Relaxed structures from a DFT study of C on O's site next to interstitial H in ZrO2 (P21/c)

They can include metastable forms and reference structures, such as a clean host or a free molecule. Learned potentials proposed many of the starting structures, and made any amorphous part.

A periodic cell (CHO95Zr48, charge +3), relaxed in r2SCAN:
145
Lattice="-4.2817 -10.4501 -5.2588 4.2817 -10.4501 5.2588 -11.1779 5.2251 5.2588" pbc="T T T"
Zr -3.367 -10.225 -3.707
O -4.95 -9.093 -2.746
O -4.476 -11.781 -2.509
O -4.481 -6.539 -2.503
O -7.738 -9.511 -1.876
O -2.606 -14.776 -1.842
O -2.603 -9.521 -1.828
Zr -6.059 -10.678 -1.523
Zr -6.091 -5.438 -1.501
Zr -3.815 -13.28 -1.112
Zr -8.974 -8.067 -1.1
Zr -3.827 -8.044 -1.094
O -2.107 -17.434 -0.821
O -2.078 -12.184 -0.787
O -7.274 -12.128 -0.753
O -12.435 -6.925 -0.792
O -7.294 -6.904 -0.761
O -2.174 -6.768 -0.775
O -0.223 -3.951 -0.152
O -0.225 -19.639 -0.094
O -5.378 -14.404 -0.115
O -0.157 -14.408 -0.094
O -10.543 -9.178 -0.104
O -5.384 -9.174 -0.132
O -0.291 -9.142 -0.124
O -10.559 -3.948 -0.117
O -5.404 -3.943 -0.098
O -4.908 -11.726 0.112
O -10.089 -6.501 0.126
O -4.943 -6.488 0.121
O -2.991 -3.608 0.656
O -3.03 -13.988 0.786
O -8.192 -8.775 0.773
O -3.048 -8.708 0.772
O -8.196 -3.56 0.777
O -13.361 -3.502 0.796
Zr -1.396 -18.102 1.111
Zr -1.376 -12.853 1.126
Zr -6.485 -12.831 1.111
Zr -11.65 -7.623 1.103
Zr -6.506 -7.625 1.111
Zr -1.384 -7.529 1.084
Zr -11.65 -2.399 1.105
Zr -6.511 -2.43 1.136
Zr -1.336 -2.393 1.095
Zr 0.796 -15.602 1.503
Zr -4.263 -15.462 1.523
Zr -9.408 -10.226 1.538
Zr -4.257 -10.221 1.494
Zr 0.692 -10.123 1.49
Zr -9.409 -5.015 1.528
Zr -4.266 -5.004 1.53
Zr 0.904 -5.002 1.518
Zr -4.261 0.202 1.546
O -2.543 -16.594 1.843
O -2.549 -11.344 1.821
O -12.842 -6.12 1.849
O -7.711 -11.359 1.873
O -7.755 -6.218 1.939
O -2.573 -6.119 1.873
O -2.571 -0.965 1.872
O -7.678 -0.941 1.874
H 1.221 -12.773 2.017
O -5.83 -14.339 2.512
O -10.979 -9.107 2.524
O -5.815 -9.109 2.49
O -0.716 -9.047 2.498
O -10.974 -3.898 2.514
O -5.834 -3.901 2.528
O -0.662 -3.874 2.497
O -5.822 1.329 2.517
O -0.613 -14.344 2.56
O -5.356 -17.017 2.747
O -5.349 -11.79 2.741
O -5.36 -6.556 2.741
O -0.202 -6.548 2.735
O -10.509 -1.361 2.745
O -10.512 -11.79 2.765
O -0.266 -11.716 2.782
O -10.513 -6.575 2.777
O -5.347 -1.351 2.771
O 1.945 -14.35 3.112
O 1.69 -9.647 3.274
O -8.651 -14.778 3.427
O -3.478 -14.755 3.404
O -3.482 -9.539 3.389
O -8.615 -4.305 3.394
O -3.458 -4.273 3.39
O -8.602 0.888 3.441
O -8.603 -9.461 3.451
Zr -6.925 -15.899 3.737
Zr -12.098 -10.678 3.717
Zr -6.913 -10.677 3.718
Zr -12.101 -5.444 3.729
Zr -1.76 -5.427 3.737
Zr -11.987 -0.23 3.707
Zr -1.835 -10.67 3.766
Zr -6.93 -5.44 3.755
Zr -6.912 -0.232 3.772
Zr -9.819 -13.277 4.15
Zr 0.462 -8.068 4.137
Zr -9.848 -8.02 4.135
Zr -4.625 -8.033 4.103
Zr -9.819 -2.859 4.149
Zr -9.817 2.38 4.148
Zr -4.705 -13.292 4.152
Zr 0.396 -13.193 4.227
Zr -4.678 -2.827 4.168
O -3 -12.157 4.491
O -8.152 -12.126 4.489
O 2.122 -12.053 4.505
O -2.939 -6.93 4.465
O -8.139 -1.73 4.49
O -8.205 -6.791 4.74
O -6.196 -9.186 5.095
O -1.099 -9.197 5.137
O -6.259 -3.95 5.157
O -5.697 -6.476 5.344
O -10.991 -11.758 5.379
O -0.654 -11.752 5.407
O -5.794 -11.728 5.377
O -10.93 -6.489 5.435
O -0.6 -6.522 5.371
O -10.937 -1.27 5.357
O -5.802 -1.274 5.409
O -10.937 3.948 5.388
O 1.264 -8.824 5.975
O -3.9 -8.744 6.038
O -9.059 -3.643 6.02
O -9.076 1.714 6.039
O -8.947 -8.869 6.078
O -3.908 -3.515 6.058
Zr -7.112 -7.728 6.282
Zr -2.198 -7.618 6.372
Zr -7.37 -2.409 6.372
Zr -5.038 -10.27 6.768
Zr -5.105 -4.98 6.784
O -8.614 -11.364 7.144
O -3.431 -6.146 7.108
O -8.578 -0.922 7.096
C -9.055 -8.148 7.329
O -6.573 -9.161 7.743
O -6.724 -3.894 7.787
O -6.403 -6.527 7.949
Zr -7.758 -5.386 9.111

A periodic cell (CHO95Zr48, charge +1), relaxed in r2SCAN:
145
Lattice="-4.2817 -10.4501 -5.2588 4.2817 -10.4501 5.2588 -11.1779 5.2251 5.2588" pbc="T T T"
Zr -3.351 -10.233 -3.756
O -4.938 -9.096 -2.77
O -4.447 -11.765 -2.56
O -4.47 -6.562 -2.514
O -2.613 -14.786 -1.81
O -7.776 -9.573 -1.786
O -2.629 -9.56 -1.824
O -2.607 -4.296 -1.829
Zr -5.94 -10.519 -1.508
Zr -6.044 -5.436 -1.521
Zr -3.824 -13.281 -1.121
Zr -8.964 -8.043 -1.085
Zr -3.77 -8.015 -1.094
O -2.099 -17.409 -0.795
O -2.121 -12.165 -0.806
O -12.395 -6.953 -0.831
O -7.235 -6.954 -0.809
O -2.074 -6.934 -0.8
O -0.222 -19.632 -0.128
O -5.427 -14.39 -0.132
O -0.246 -14.404 -0.117
O -10.546 -9.19 -0.116
O -0.242 -9.181 -0.115
O -5.344 -9.118 -0.077
O -10.549 -3.964 -0.123
O -5.386 -3.937 -0.113
O -0.252 -3.934 -0.111
O -5.023 -11.7 0.109
O -10.072 -6.5 0.121
O -4.905 -6.476 0.116
O -3.093 -13.93 0.804
O -8.224 -8.697 0.823
O -3.033 -8.715 0.823
O -13.35 -3.492 0.783
O -8.232 -3.486 0.817
O -3.033 -3.533 0.82
Zr -1.324 -18.061 1.089
Zr -1.343 -12.845 1.106
Zr -11.637 -7.628 1.106
Zr -6.492 -7.605 1.111
Zr -1.307 -7.622 1.115
Zr -11.641 -2.385 1.095
Zr -6.516 -2.38 1.093
Zr -1.301 -2.446 1.112
Zr -6.441 -12.894 1.164
Zr -4.236 -15.473 1.523
Zr 0.904 -15.442 1.525
Zr -9.398 -10.243 1.505
Zr -4.24 -10.215 1.543
Zr 0.901 -10.238 1.529
Zr -9.419 -5.008 1.531
Zr -4.242 -5.026 1.54
Zr 0.926 -5.02 1.525
Zr -4.326 0.252 1.556
O -7.635 -11.314 1.713
O -2.529 -16.572 1.818
O -2.535 -11.336 1.821
O -12.816 -6.099 1.808
O -7.689 -6.094 1.814
O -2.507 -6.112 1.815
O -7.71 -0.861 1.802
O -2.73 -1.122 2.113
O -5.817 -14.328 2.516
O -0.68 -14.333 2.513
O -10.981 -9.112 2.51
O -5.827 -9.114 2.516
O -0.673 -9.126 2.525
O -10.99 -3.874 2.511
O -5.856 -3.875 2.505
O -0.634 -3.931 2.508
O -5.832 1.354 2.517
O -10.49 -11.792 2.73
O -5.372 -6.591 2.737
O -10.508 -1.335 2.743
O -5.436 -1.32 2.726
O -5.358 -17.013 2.752
O -5.344 -11.806 2.755
O -0.202 -11.801 2.757
O -10.508 -6.573 2.752
O -0.184 -6.598 2.751
H -2.172 -2.734 3.284
O -8.622 -14.757 3.38
O -3.499 -14.805 3.44
O -8.65 -9.587 3.417
O 1.674 -9.55 3.419
O -8.665 -4.353 3.444
C -2.847 -1.888 3.395
O -8.677 0.878 3.447
O -3.51 -9.592 3.453
O -3.604 -4.516 3.503
Zr -6.929 -15.896 3.731
Zr -12.072 -10.671 3.732
Zr -6.92 -10.662 3.716
Zr -1.77 -10.671 3.737
Zr -6.942 -5.462 3.735
Zr -1.797 -5.48 3.736
Zr -12.082 -5.445 3.736
Zr -12.071 -0.204 3.726
Zr -6.968 -0.214 3.741
Zr -9.832 -13.275 4.139
Zr -9.843 -8.071 4.149
Zr -4.786 -2.839 4.059
Zr -9.842 2.411 4.146
Zr -4.682 -13.287 4.169
Zr 0.465 -13.274 4.182
Zr -4.699 -8.061 4.158
Zr 0.471 -8.076 4.16
Zr -9.849 -2.837 4.15
O -8.105 -12.178 4.418
O -2.959 -12.192 4.442
O -2.931 -7.03 4.428
O -8.119 -1.744 4.446
O -8.124 -6.96 4.452
O 2.135 -12.082 4.587
O -6.274 -9.191 5.136
O -1.113 -9.174 5.16
O -6.313 -4.004 5.17
O -5.778 -1.29 5.346
O -10.934 -11.715 5.367
O -5.788 -11.72 5.37
O -0.641 -11.699 5.394
O -10.952 -6.501 5.378
O -5.776 -6.508 5.369
O -0.628 -6.495 5.381
O -10.925 -1.258 5.372
O -10.935 3.95 5.36
O -9.078 -8.731 6.048
O -3.906 -3.389 5.956
O 1.268 -8.821 6.074
O -3.956 -8.695 6.091
O -9.093 -3.501 6.068
O -9.088 1.736 6.064
Zr -7.358 -7.614 6.359
Zr -2.226 -7.61 6.359
Zr -7.363 -2.41 6.359
Zr -5.109 -4.974 6.746
Zr -5.142 -10.228 6.778
O -3.375 -6.05 7.028
O -8.558 -11.332 7.083
O -8.576 -6.149 7.117
O -8.541 -0.89 7.086
O -6.71 -9.088 7.775
O -6.69 -3.877 7.77
O -6.206 -6.542 7.988
Zr -7.791 -5.439 8.993

A periodic cell (CHO95Zr48, charge -1), relaxed in r2SCAN:
145
Lattice="-4.2817 -10.4501 -5.2588 4.2817 -10.4501 5.2588 -11.1779 5.2251 5.2588" pbc="T T T"
Zr -3.384 -10.229 -3.727
O -4.963 -9.105 -2.748
O -4.479 -11.801 -2.51
O -4.473 -6.57 -2.516
O -2.624 -14.795 -1.817
O -7.78 -9.634 -1.826
O -2.644 -9.573 -1.804
O -2.641 -4.355 -1.807
Zr -6.055 -10.677 -1.526
Zr -6.06 -5.454 -1.529
Zr -8.989 -8.056 -1.163
Zr -3.816 -13.283 -1.101
Zr -3.823 -8.057 -1.103
O -7.188 -7.02 -0.865
O -2.081 -17.417 -0.825
O -7.23 -12.209 -0.817
O -2.096 -12.184 -0.798
O -2.085 -6.968 -0.819
O -12.464 -6.924 -0.802
O -0.242 -19.629 -0.117
O -5.391 -14.411 -0.118
O -0.246 -14.401 -0.117
O -10.543 -9.242 -0.125
O -5.379 -9.194 -0.117
O -0.241 -9.18 -0.102
O -5.398 -3.961 -0.115
O -0.265 -3.959 -0.121
O -10.575 -3.869 -0.111
O -4.912 -11.727 0.124
C -9.999 -6.498 0.126
O -4.905 -6.492 0.121
O -3.068 -13.932 0.816
O -8.183 -8.75 0.793
O -3.066 -8.707 0.822
H -9.336 -7.028 0.823
O -13.379 -3.477 0.828
O -8.214 -3.456 0.807
O -3.074 -3.484 0.82
Zr -1.332 -18.065 1.1
Zr -6.487 -12.85 1.109
Zr -1.341 -12.841 1.114
Zr -11.658 -7.595 1.109
Zr -6.495 -7.613 1.094
Zr -1.338 -7.617 1.103
Zr -11.647 -2.373 1.103
Zr -6.484 -2.387 1.103
Zr -1.334 -2.401 1.099
Zr -4.253 -15.459 1.519
Zr 0.894 -15.45 1.525
Zr -9.404 -10.231 1.511
Zr -4.255 -10.228 1.525
Zr 0.899 -10.229 1.535
Zr -4.258 -5.006 1.529
Zr 0.906 -5.005 1.521
Zr -9.436 -4.925 1.535
Zr -4.24 0.213 1.524
O -2.509 -16.534 1.794
O -7.678 -11.341 1.819
O -2.523 -11.317 1.814
O -12.862 -6.107 1.849
O -7.658 -6.084 1.819
O -2.519 -6.093 1.806
O -7.675 -0.874 1.807
O -2.51 -0.878 1.794
O -5.816 -14.336 2.517
O -0.676 -14.328 2.515
O -10.968 -9.108 2.511
O -5.828 -9.101 2.509
O -0.677 -9.103 2.516
O -11.009 -3.852 2.538
O -5.828 -3.878 2.518
O -0.673 -3.885 2.513
O -5.831 1.337 2.495
O -5.329 -17.036 2.667
O -10.499 -11.8 2.744
O -5.348 -11.791 2.748
O -5.338 -6.567 2.749
O -0.195 -6.575 2.736
O -5.346 -1.35 2.746
O -10.499 -1.334 2.746
O -0.201 -11.793 2.758
O -10.528 -6.556 2.814
O -3.493 -14.801 3.439
O -8.647 -9.557 3.432
O -3.503 -9.571 3.443
O -3.5 -4.356 3.444
O -8.645 0.882 3.43
O -8.645 -14.791 3.457
O 1.645 -9.586 3.46
O -8.649 -4.331 3.488
Zr -12.07 -10.669 3.726
Zr -6.93 -10.663 3.731
Zr -1.774 -10.665 3.735
Zr -6.931 -5.444 3.734
Zr -1.768 -5.444 3.723
Zr -12.084 -0.217 3.731
Zr -6.922 -0.23 3.735
Zr -6.87 -15.931 3.784
Zr -12.087 -5.446 3.753
Zr -9.829 -13.295 4.155
Zr -4.688 -13.281 4.152
Zr 0.46 -13.285 4.159
Zr -9.849 -8.053 4.158
Zr -4.695 -8.053 4.152
Zr 0.467 -8.053 4.153
Zr -9.846 -2.823 4.172
Zr -4.688 -2.841 4.162
Zr -9.842 2.387 4.155
O -2.953 -12.182 4.436
O 2.193 -12.198 4.434
O -8.115 -6.959 4.449
O -2.96 -6.959 4.436
O -8.129 -12.156 4.456
O -8.115 -1.73 4.456
O -6.272 -9.168 5.138
O -1.105 -9.183 5.135
O -6.26 -3.962 5.152
O -0.624 -6.49 5.345
O -10.942 -11.709 5.375
O -5.785 -11.692 5.371
O -0.629 -11.72 5.377
O -10.949 -6.492 5.405
O -5.781 -6.495 5.38
O -10.939 -1.265 5.373
O -5.771 -1.3 5.379
O -10.952 3.959 5.379
O -9.112 1.71 6.043
O -9.096 -8.706 6.081
O -3.936 -8.716 6.061
O 1.211 -8.698 6.082
O -9.1 -3.473 6.098
O -3.924 -3.505 6.074
Zr -2.207 -7.615 6.344
Zr -7.361 -7.612 6.362
Zr -7.353 -2.4 6.369
Zr -5.121 -10.223 6.782
Zr -5.102 -5.014 6.81
O -8.554 -11.307 7.075
O -8.552 -6.094 7.073
O -3.397 -6.127 7.096
O -8.542 -0.875 7.075
O -6.704 -9.106 7.767
O -6.701 -3.887 7.777
O -6.234 -6.571 8.003
Zr -7.797 -5.448 8.996
